Relaxed structures: Pnma NiSi(011) on Cmcm Pd3Te2(110)

3 cells of NiSi(011) on 2 of Pd3Te2(110), with [01-1] along [1-10]; the film is strained by +4.0% and +2.3% in the plane and −2.4% along its normal. The learned potential PET-MAD placed the film on the substrate, for up to three pairs of terminations. DFT then relaxed up to 6 Å on each side of the interface, with the rest of the substrate held and the rest of the film rigid, and the same atoms of each slab alone.

The strained slab of Pnma NiSi(011) alone (60 Ni and 60 Si atoms), relaxed in r2SCAN+rVV10:
120
Lattice="6.6345 0 0 0 15.9387 0 0 0 25.6" pbc="T T F"
Si 1.158 3.276 6.572
Si 4.475 4.024 6.572
Si 1.158 8.589 6.572
Si 4.475 9.337 6.572
Si 1.158 13.902 6.572
Si 4.475 14.65 6.572
Ni 5.811 2.352 7.323
Ni 2.493 4.948 7.324
Ni 5.811 7.665 7.323
Ni 2.493 10.261 7.324
Ni 5.811 12.978 7.323
Ni 2.493 15.574 7.324
Ni 3.149 2.4 7.584
Ni 6.466 4.9 7.584
Ni 3.149 7.713 7.584
Ni 6.466 10.213 7.584
Ni 3.149 13.026 7.584
Ni 6.466 15.526 7.584
Si 4.495 0.649 8.079
Si 1.178 1.338 8.079
Si 4.495 5.962 8.079
Si 1.178 6.651 8.079
Si 4.495 11.275 8.079
Si 1.178 11.964 8.079
Si 6.474 3.295 9.233
Si 3.156 4.006 9.234
Si 6.474 8.608 9.233
Si 3.156 9.319 9.234
Si 6.474 13.92 9.233
Si 3.156 14.632 9.234
Ni 4.487 2.277 9.898
Ni 1.169 5.024 9.899
Ni 4.487 7.59 9.898
Ni 1.169 10.337 9.899
Ni 4.487 12.902 9.898
Ni 1.169 15.65 9.899
Ni 1.779 2.333 10.174
Ni 5.097 4.968 10.174
Ni 1.779 7.646 10.174
Ni 5.097 10.28 10.174
Ni 1.779 12.959 10.174
Ni 5.097 15.593 10.174
Si 3.123 0.63 10.922
Si 6.44 1.358 10.922
Si 3.123 5.943 10.922
Si 6.44 6.671 10.922
Si 3.123 11.255 10.922
Si 6.44 11.984 10.922
Si 4.921 3.281 11.901
Si 1.605 4.02 11.901
Si 4.921 8.594 11.901
Si 1.605 9.333 11.901
Si 4.921 13.906 11.901
Si 1.605 14.646 11.901
Ni 2.925 2.293 12.623
Ni 6.248 5.001 12.62
Ni 2.925 7.606 12.623
Ni 6.248 10.314 12.62
Ni 2.925 12.919 12.623
Ni 6.248 15.627 12.62
Ni 0.195 2.354 12.981
Ni 3.508 4.956 12.984
Ni 0.195 7.666 12.981
Ni 3.508 10.269 12.984
Ni 0.195 12.979 12.981
Ni 3.508 15.581 12.984
Si 1.514 0.627 13.703
Si 4.835 1.365 13.702
Si 1.514 5.94 13.703
Si 4.835 6.678 13.702
Si 1.514 11.253 13.703
Si 4.835 11.99 13.702
Si 3.316 3.295 14.659
Si 6.631 4.01 14.659
Si 3.316 8.608 14.659
Si 6.631 9.323 14.659
Si 3.316 13.921 14.659
Si 6.631 14.636 14.659
Ni 1.348 2.319 15.406
Ni 4.665 4.988 15.408
Ni 1.348 7.632 15.406
Ni 4.665 10.301 15.408
Ni 1.348 12.945 15.406
Ni 4.665 15.614 15.408
Ni 5.263 2.373 15.71
Ni 1.944 4.93 15.711
Ni 5.263 7.686 15.71
Ni 1.944 10.243 15.711
Ni 5.263 12.999 15.71
Ni 1.944 15.556 15.711
Si 6.606 0.641 16.338
Si 3.288 1.351 16.336
Si 6.606 5.954 16.338
Si 3.288 6.664 16.336
Si 6.606 11.267 16.338
Si 3.288 11.977 16.336
Si 1.938 3.32 17.483
Si 5.254 3.984 17.484
Si 1.938 8.633 17.483
Si 5.254 9.297 17.484
Si 1.938 13.946 17.483
Si 5.254 14.61 17.484
Ni 6.609 2.244 18.018
Ni 3.293 5.063 18.017
Ni 6.609 7.557 18.018
Ni 3.293 10.375 18.017
Ni 6.609 12.87 18.018
Ni 3.293 15.688 18.017
Ni 3.936 2.299 18.273
Ni 0.617 5.005 18.274
Ni 3.936 7.612 18.273
Ni 0.617 10.318 18.274
Ni 3.936 12.925 18.273
Ni 0.617 15.631 18.274
Si 5.271 0.613 18.935
Si 1.953 1.38 18.93
Si 5.271 5.926 18.935
Si 1.953 6.693 18.93
Si 5.271 11.239 18.935
Si 1.953 12.006 18.93

The interface (60 Ni, 48 Pd, 60 Si and 32 Te atoms), relaxed in r2SCAN+rVV10:
200
Lattice="6.6345 0 0 0 15.9387 0 0 0 40.96" pbc="T T F"
Te 4.126 3.963 6.6
Te 4.126 11.933 6.6
Te 0.887 6.099 7.119
Te 0.887 14.068 7.119
Pd 1.819 3.646 7.885
Pd 1.819 11.616 7.885
Pd 1.817 0.475 8.001
Pd 1.817 8.444 8.001
Pd 3.391 6.048 8.108
Pd 3.391 14.017 8.108
Pd 4.133 2.029 8.428
Pd 4.133 9.999 8.428
Pd 5.803 4.633 8.671
Pd 5.803 12.603 8.671
Pd 5.825 7.473 8.785
Pd 5.825 15.443 8.785
Te 0.075 2.049 9.034
Te 0.075 10.018 9.034
Te 3.439 7.944 10.017
Te 3.439 15.913 10.017
Te 3.357 4.043 10.201
Te 3.357 12.013 10.201
Te 6.489 5.976 10.963
Te 6.489 13.946 10.963
Pd 0.846 0.562 11.273
Pd 0.832 3.447 11.295
Pd 0.846 8.531 11.273
Pd 0.832 11.417 11.295
Pd 2.382 6.01 11.829
Pd 2.382 13.98 11.829
Pd 3.232 1.992 12.041
Pd 3.232 9.962 12.041
Pd 4.813 4.525 12.524
Pd 4.813 7.429 12.524
Pd 4.813 12.494 12.524
Pd 4.813 15.399 12.524
Te 5.757 1.992 12.812
Te 5.757 9.962 12.812
Te 2.263 0 13.771
Te 2.263 3.985 13.771
Te 2.263 7.969 13.771
Te 2.263 11.954 13.771
Te 5.404 5.977 14.73
Te 5.404 13.946 14.73
Pd 6.348 0.54 15.018
Pd 6.348 3.445 15.018
Pd 6.348 8.509 15.018
Pd 6.348 11.414 15.018
Pd 1.313 5.944 15.432
Pd 1.31 13.967 15.455
Pd 2.105 2.035 15.692
Pd 2.052 9.981 15.855
Pd 3.658 4.496 16.164
Pd 3.687 7.434 16.151
Pd 3.632 12.453 16.183
Pd 3.759 15.32 16.333
Te 4.639 1.935 16.532
Te 4.64 9.961 16.665
Te 1.274 0.089 17.311
Te 1.075 7.798 17.351
Te 1.145 12.096 17.363
Te 1.145 3.989 17.512
Te 4.212 5.674 18.463
Pd 5.494 0.312 18.578
Pd 6.591 10.098 18.582
Te 4.322 13.722 18.559
Pd 5.469 3.261 18.69
Pd 3.256 8.157 18.805
Pd 0.071 5.997 19.221
Pd 1.098 1.848 19.475
Pd 4.117 10.911 19.617
Pd 3.088 15.808 19.893
Pd 6.237 12.496 20.065
Te 5.463 8.323 20.225
Te 3.564 2.552 20.316
Te 1.896 9.779 20.308
Pd 2.357 13.044 20.32
Pd 2.482 6.087 20.475
Te 0.415 15.016 20.506
Pd 0.165 3.886 21.082
Si 0.44 6.32 21.641
Si 0.706 1.6 21.847
Si 4.065 0.481 21.94
Si 4.095 11.37 21.892
Si 0.828 12.041 22.01
Si 4.006 5.957 22.168
Ni 5.266 2.306 22.691
Ni 5.421 7.689 22.682
Ni 5.443 12.988 22.717
Ni 2.044 15.65 22.654
Ni 1.952 5.014 22.827
Ni 2.046 10.277 22.777
Ni 6.059 15.69 22.852
Ni 2.654 2.235 22.992
Ni 6.017 10.425 23.032
Ni 2.742 12.878 23.03
Ni 2.709 7.635 23.057
Ni 5.866 5.095 23.181
Si 0.656 3.333 23.61
Si 3.924 3.989 23.648
Si 0.702 8.595 23.587
Si 4.054 9.379 23.561
Si 0.767 13.958 23.649
Si 4.07 14.617 23.601
Si 2.572 0.632 24.643
Si 5.89 1.342 24.621
Si 2.572 6.018 24.706
Si 5.905 6.758 24.712
Si 2.593 11.295 24.702
Si 5.901 12.012 24.682
Ni 3.922 2.348 25.351
Ni 0.604 4.976 25.373
Ni 3.915 7.728 25.409
Ni 0.617 10.289 25.372
Ni 3.917 13.025 25.393
Ni 0.586 15.593 25.358
Ni 4.538 5.029 25.646
Ni 1.195 2.312 25.66
Ni 1.211 7.661 25.692
Ni 4.534 10.347 25.658
Ni 1.204 12.958 25.707
Ni 4.496 15.643 25.684
Si 5.865 3.305 26.39
Si 2.558 4.03 26.39
Si 5.873 8.653 26.413
Si 2.556 9.37 26.412
Si 5.857 13.948 26.411
Si 2.531 14.671 26.417
Si 1.035 0.652 27.381
Si 4.354 1.392 27.382
Si 1.035 5.965 27.381
Si 4.354 6.705 27.382
Si 1.035 11.278 27.381
Si 4.354 12.018 27.382
Ni 2.363 2.373 28.101
Ni 5.674 4.978 28.104
Ni 2.363 7.686 28.101
Ni 5.674 10.291 28.104
Ni 2.363 12.998 28.101
Ni 5.674 15.604 28.104
Ni 6.256 2.327 28.465
Ni 2.943 5.038 28.462
Ni 6.256 7.64 28.465
Ni 2.943 10.351 28.462
Ni 6.256 12.953 28.465
Ni 2.943 15.664 28.462
Si 4.262 3.312 29.184
Si 0.949 4.049 29.183
Si 4.262 8.624 29.184
Si 0.949 9.362 29.183
Si 4.262 13.937 29.184
Si 0.949 14.675 29.183
Si 6.064 0.667 30.14
Si 2.745 1.382 30.14
Si 6.064 5.98 30.14
Si 2.745 6.695 30.14
Si 6.064 11.293 30.14
Si 2.745 12.008 30.14
Ni 0.779 2.36 30.889
Ni 4.096 5.004 30.887
Ni 0.779 7.672 30.889
Ni 4.096 10.317 30.887
Ni 0.779 12.985 30.889
Ni 4.096 15.63 30.887
Ni 4.693 2.302 31.191
Ni 1.378 5.057 31.191
Ni 4.693 7.615 31.191
Ni 1.378 10.37 31.191
Ni 4.693 12.927 31.191
Ni 1.378 15.683 31.191
Si 2.721 3.326 31.819
Si 6.036 4.035 31.817
Si 2.721 8.639 31.819
Si 6.036 9.348 31.817
Si 2.721 13.952 31.819
Si 6.036 14.661 31.817
Si 4.687 0.692 32.964
Si 1.368 1.356 32.965
Si 4.687 6.005 32.964
Si 1.368 6.669 32.965
Si 4.687 11.318 32.964
Si 1.368 11.982 32.965
Ni 6.041 2.434 33.498
Ni 2.723 4.929 33.499
Ni 6.041 7.747 33.498
Ni 2.723 10.242 33.499
Ni 6.041 13.06 33.498
Ni 2.723 15.555 33.499
Ni 3.366 2.377 33.755
Ni 0.05 4.984 33.754
Ni 3.366 7.69 33.755
Ni 0.05 10.296 33.754
Ni 3.366 13.003 33.755
Ni 0.05 15.609 33.754
Si 1.386 3.297 34.416
Si 4.702 4.065 34.411
Si 1.386 8.61 34.416
Si 4.702 9.377 34.411
Si 1.386 13.923 34.416
Si 4.702 14.69 34.411

The interface (60 Ni, 48 Pd, 60 Si and 32 Te atoms), relaxed in r2SCAN+rVV10:
200
Lattice="6.6345 0 0 0 15.9387 0 0 0 40.96" pbc="T T F"
Te 0.861 5.971 6.542
Te 0.861 13.94 6.542
Pd 1.762 0.366 7.452
Pd 1.765 3.609 7.457
Pd 1.762 8.336 7.452
Pd 1.765 11.578 7.457
Pd 3.301 5.973 7.659
Pd 3.301 13.943 7.659
Pd 4.063 1.99 7.89
Pd 4.063 9.959 7.89
Pd 5.745 4.554 8.161
Pd 5.746 7.394 8.161
Pd 5.745 12.524 8.161
Pd 5.746 15.364 8.161
Te 0.004 1.989 8.38
Te 0.004 9.958 8.38
Te 3.42 4.018 9.432
Te 3.419 7.932 9.429
Te 3.42 11.987 9.432
Te 3.419 15.901 9.429
Te 6.494 5.975 10.348
Te 6.494 13.945 10.348
Pd 0.835 0.554 10.643
Pd 0.839 3.426 10.639
Pd 0.835 8.524 10.643
Pd 0.839 11.395 10.639
Pd 2.407 5.976 11.133
Pd 2.407 13.945 11.133
Pd 3.237 1.991 11.362
Pd 3.237 9.96 11.362
Pd 4.813 4.525 11.868
Pd 4.813 7.429 11.868
Pd 4.813 12.494 11.868
Pd 4.813 15.399 11.868
Te 5.757 1.992 12.156
Te 5.757 9.962 12.156
Te 2.263 0 13.115
Te 2.263 3.985 13.115
Te 2.263 7.969 13.115
Te 2.263 11.954 13.115
Te 5.404 5.977 14.074
Te 5.404 13.946 14.074
Pd 6.348 0.54 14.362
Pd 6.348 3.445 14.362
Pd 6.348 8.509 14.362
Pd 6.348 11.414 14.362
Pd 1.294 5.977 14.845
Pd 1.294 13.946 14.845
Pd 2.101 1.992 15.091
Pd 2.101 9.962 15.091
Pd 3.682 4.509 15.654
Pd 3.672 7.392 15.69
Pd 3.702 12.508 15.697
Pd 3.657 15.348 15.725
Te 4.619 1.938 15.905
Te 4.614 9.971 15.894
Te 1.113 3.973 16.644
Te 1.181 8.022 16.718
Te 1.177 11.961 16.804
Te 1.134 15.918 16.774
Pd 5.954 6.033 16.861
Te 4.287 13.999 18.017
Pd 5.14 3.417 18.109
Pd 4.95 8.479 18.108
Pd 5.186 11.428 18.115
Pd 5.354 0.508 18.163
Te 3.707 5.691 18.189
Pd 0.99 2.081 18.567
Pd 0.33 13.999 18.589
Pd 0.981 9.906 18.695
Pd 2.587 7.713 19.534
Pd 2.612 12.443 19.515
Te 3.391 1.824 19.576
Te 6.624 7.671 19.929
Te 3.672 10.067 19.942
Te 0.254 4.237 19.954
Pd 2.873 15.092 20.155
Te 0.137 11.912 20.299
Te 0.386 0.133 20.517
Pd 2.57 5.471 21.138
Si 2.848 13.263 21.802
Si 2.809 7.822 21.936
Si 2.885 2.652 21.999
Si 6.1 14.077 22.055
Si 6.122 3.335 22.159
Si 6.148 8.654 22.192
Ni 4.128 9.605 22.633
Ni 0.846 1.616 22.751
Ni 0.815 12.346 22.751
Ni 4.137 14.934 22.773
Ni 4.159 4.278 22.904
Ni 0.822 6.941 22.87
Ni 4.756 12.399 23.041
Ni 1.507 14.882 22.955
Ni 4.794 1.74 23.146
Ni 1.463 4.179 23.127
Ni 4.758 7.037 23.12
Ni 1.472 9.509 23.113
Si 2.802 11.321 23.543
Si 2.827 0.688 23.597
Si 2.8 5.958 23.648
Si 6.13 10.652 23.6
Si 6.121 5.277 23.674
Si 6.139 15.919 23.719
Si 1.391 2.589 24.744
Si 4.685 8.695 24.693
Si 1.402 13.296 24.683
Si 4.704 13.966 24.721
Si 4.721 3.322 24.823
Si 1.42 7.945 24.764
Ni 2.741 4.339 25.43
Ni 6.064 6.947 25.42
Ni 2.731 9.691 25.433
Ni 6.069 12.261 25.383
Ni 2.736 14.979 25.399
Ni 6.053 1.588 25.459
Ni 3.34 1.648 25.704
Ni 0.037 4.293 25.742
Ni 3.372 7.001 25.68
Ni 0.014 9.624 25.67
Ni 3.337 12.302 25.66
Ni 0.004 14.908 25.77
Si 1.392 6.008 26.446
Si 4.687 10.611 26.431
Si 1.369 11.33 26.428
Si 1.375 0.669 26.46
Si 4.697 5.294 26.455
Si 4.664 15.891 26.457
Si 6.499 2.61 27.42
Si 3.184 3.35 27.421
Si 6.499 7.923 27.42
Si 3.184 8.663 27.421
Si 6.499 13.236 27.42
Si 3.184 13.976 27.421
Ni 4.503 1.623 28.143
Ni 1.192 4.33 28.14
Ni 4.503 6.936 28.143
Ni 1.192 9.644 28.14
Ni 4.503 12.249 28.143
Ni 1.192 14.956 28.14
Ni 1.773 1.683 28.501
Ni 5.086 4.285 28.504
Ni 1.773 6.996 28.501
Ni 5.086 9.598 28.504
Ni 1.773 12.309 28.501
Ni 5.086 14.911 28.504
Si 6.414 0.694 29.222
Si 3.092 5.269 29.223
Si 6.414 6.007 29.222
Si 3.092 10.582 29.223
Si 6.414 11.32 29.222
Si 3.092 15.895 29.223
Si 4.894 2.625 30.179
Si 1.575 3.34 30.179
Si 4.894 7.938 30.179
Si 1.575 8.653 30.179
Si 4.894 13.251 30.179
Si 1.575 13.966 30.179
Ni 2.926 1.649 30.926
Ni 6.243 4.317 30.928
Ni 2.926 6.962 30.926
Ni 6.243 9.63 30.928
Ni 2.926 12.275 30.926
Ni 6.243 14.943 30.928
Ni 0.207 1.703 31.23
Ni 3.523 4.26 31.23
Ni 0.207 7.015 31.23
Ni 3.523 9.572 31.23
Ni 0.207 12.328 31.23
Ni 3.523 14.885 31.23
Si 4.866 0.68 31.856
Si 1.55 5.284 31.858
Si 4.866 5.993 31.856
Si 1.55 10.597 31.858
Si 4.866 11.306 31.856
Si 1.55 15.91 31.858
Si 3.517 2.65 33.003
Si 0.198 3.314 33.004
Si 3.517 7.963 33.003
Si 0.198 8.627 33.004
Si 3.517 13.276 33.003
Si 0.198 13.94 33.004
Ni 1.553 1.574 33.538
Ni 4.871 4.392 33.537
Ni 1.553 6.887 33.538
Ni 4.871 9.705 33.537
Ni 1.553 12.2 33.538
Ni 4.871 15.018 33.537
Ni 5.515 1.629 33.793
Ni 2.196 4.335 33.794
Ni 5.515 6.942 33.793
Ni 2.196 9.648 33.794
Ni 5.515 12.255 33.793
Ni 2.196 14.961 33.794
Si 3.532 0.71 34.45
Si 0.215 5.256 34.455
Si 3.532 6.022 34.45
Si 0.215 10.568 34.455
Si 3.532 11.335 34.45
Si 0.215 15.881 34.455
